Relaxed surfaces of AgRhP2O7 (P21/c)

Miller indices refer to the conventional cell with roughly a = 7.3 Å, b = 8.0 Å, c = 9.6 Å, beta = 112.0°. A slab's termination, or an adsorbate's site, needn't be the most stable one. Unless it was free, the lattice is the bulk crystal's, which may come from another functional.

A (100) slab with H added as an adsorbate (8 Ag, 1 H, 56 O, 16 P and 8 Rh atoms, net moment 1 μB), relaxed in RPBE with the first 64 atoms held:
89
Lattice="8.338 0 0 0 9.6778 0 0 0 27.893" pbc="T T F"
O 0.665 1.572 5.972
O 3.504 6.411 5.972
Ag 4.025 4.263 6.44
Ag 0.144 9.102 6.44
O 3.138 1.984 6.761
O 1.031 6.823 6.761
P 1.593 2.282 6.926
O 1.5 3.836 6.947
P 2.576 7.121 6.926
O 2.669 8.675 6.947
Rh 4.159 0.334 7.513
Rh 0.01 5.173 7.513
O 7.092 3.59 7.767
O 5.415 8.429 7.767
O 5.748 1.546 7.859
O 6.759 6.385 7.859
O 1.213 1.698 8.433
O 2.956 6.537 8.433
P 6.113 2.811 8.658
P 6.394 7.65 8.658
O 4.892 3.652 9.119
O 7.615 8.491 9.119
O 3.337 0.523 9.335
O 0.832 5.362 9.335
P 2.084 1.411 9.746
P 2.085 6.25 9.746
O 6.998 2.365 9.974
O 5.508 7.203 9.974
O 2.464 2.738 10.417
O 1.705 7.577 10.417
O 1.195 0.637 10.724
O 2.974 5.475 10.724
Rh 4.12 3.806 11.011
Rh 0.048 8.645 11.011
O 6.735 0.182 11.425
P 6.62 1.718 11.429
Ag 0.237 4.358 11.356
O 5.772 5.021 11.425
P 5.887 6.557 11.429
Ag 3.932 9.197 11.356
O 5.104 2.061 11.643
O 7.403 6.9 11.643
O 7.585 2.454 12.381
O 4.922 7.293 12.381
O 3.416 3.769 13.012
O 0.753 8.608 13.012
O 0.935 4.162 13.75
O 3.234 9.001 13.75
O 1.603 1.202 13.968
Ag 4.406 1.866 14.037
P 2.451 4.505 13.964
O 2.566 6.041 13.968
Ag 8.101 6.704 14.037
P 1.718 9.344 13.964
Rh 8.289 2.417 14.382
Rh 4.217 7.256 14.382
O 7.143 0.748 14.669
O 5.364 5.587 14.669
O 6.633 3.486 14.976
O 5.874 8.324 14.976
O 2.829 3.859 15.419
O 1.339 8.698 15.419
P 6.253 4.812 15.647
P 6.254 9.651 15.647
O 5.009 0.852 16.031
O 7.476 5.674 16.073
O 0.747 2.602 16.311
O 3.435 7.449 16.298
P 2.2 8.29 16.747
P 1.947 3.495 16.756
O 5.379 4.466 16.98
O 7.099 9.342 16.987
O 1.589 4.765 17.526
O 2.545 9.595 17.502
O 2.923 2.729 17.696
O 1.252 7.528 17.671
Rh 4.165 1.067 17.924
Rh 8.313 5.969 18.005
O 5.76 2.322 18.442
P 5.829 3.842 18.416
Ag 0.512 1.408 18.482
O 6.754 7.234 18.513
P 6.689 8.79 18.507
Ag 4.218 6.842 18.615
O 5.153 9.094 18.673
O 7.17 4.395 18.853
H 3.796 3.991 19.073
O 4.625 4.46 19.335
O 7.624 9.497 19.457

A (100) slab (8 Ag, 56 O, 16 P and 8 Rh atoms), relaxed in RPBE with the first 64 atoms held:
88
Lattice="8.338 0 0 0 9.6778 0 0 0 27.893" pbc="T T F"
O 0.665 1.572 5.972
O 3.504 6.411 5.972
Ag 4.025 4.263 6.44
Ag 0.144 9.102 6.44
O 3.138 1.984 6.761
O 1.031 6.823 6.761
P 1.593 2.282 6.926
O 1.5 3.836 6.947
P 2.576 7.121 6.926
O 2.669 8.675 6.947
Rh 4.159 0.334 7.513
Rh 0.01 5.173 7.513
O 7.092 3.59 7.767
O 5.415 8.429 7.767
O 5.748 1.546 7.859
O 6.759 6.385 7.859
O 1.213 1.698 8.433
O 2.956 6.537 8.433
P 6.113 2.811 8.658
P 6.394 7.65 8.658
O 4.892 3.652 9.119
O 7.615 8.491 9.119
O 3.337 0.523 9.335
O 0.832 5.362 9.335
P 2.084 1.411 9.746
P 2.085 6.25 9.746
O 6.998 2.365 9.974
O 5.508 7.203 9.974
O 2.464 2.738 10.417
O 1.705 7.577 10.417
O 1.195 0.637 10.724
O 2.974 5.475 10.724
Rh 4.12 3.806 11.011
Rh 0.048 8.645 11.011
O 6.735 0.182 11.425
P 6.62 1.718 11.429
Ag 0.237 4.358 11.356
O 5.772 5.021 11.425
P 5.887 6.557 11.429
Ag 3.932 9.197 11.356
O 5.104 2.061 11.643
O 7.403 6.9 11.643
O 7.585 2.454 12.381
O 4.922 7.293 12.381
O 3.416 3.769 13.012
O 0.753 8.608 13.012
O 0.935 4.162 13.75
O 3.234 9.001 13.75
O 1.603 1.202 13.968
Ag 4.406 1.866 14.037
P 2.451 4.505 13.964
O 2.566 6.041 13.968
Ag 8.101 6.704 14.037
P 1.718 9.344 13.964
Rh 8.289 2.417 14.382
Rh 4.217 7.256 14.382
O 7.143 0.748 14.669
O 5.364 5.587 14.669
O 6.633 3.486 14.976
O 5.874 8.324 14.976
O 2.829 3.859 15.419
O 1.339 8.698 15.419
P 6.253 4.812 15.647
P 6.254 9.651 15.647
O 5 0.861 16.058
O 7.505 5.701 16.059
O 0.72 2.575 16.273
O 3.444 7.408 16.274
P 1.942 3.412 16.734
P 2.224 8.25 16.736
O 5.378 4.526 16.959
O 7.122 9.363 16.962
O 1.579 4.68 17.532
O 2.591 9.513 17.537
O 2.918 2.631 17.625
O 1.244 7.473 17.627
Rh 4.178 1.05 17.88
Rh 8.328 5.889 17.88
O 5.669 2.387 18.443
O 6.84 7.227 18.45
P 5.761 3.94 18.464
P 6.743 8.781 18.468
O 7.306 4.238 18.63
O 5.196 9.075 18.631
Ag 4.31 6.794 18.944
Ag 8.186 1.968 18.979
O 4.835 4.648 19.421
O 7.667 9.494 19.423
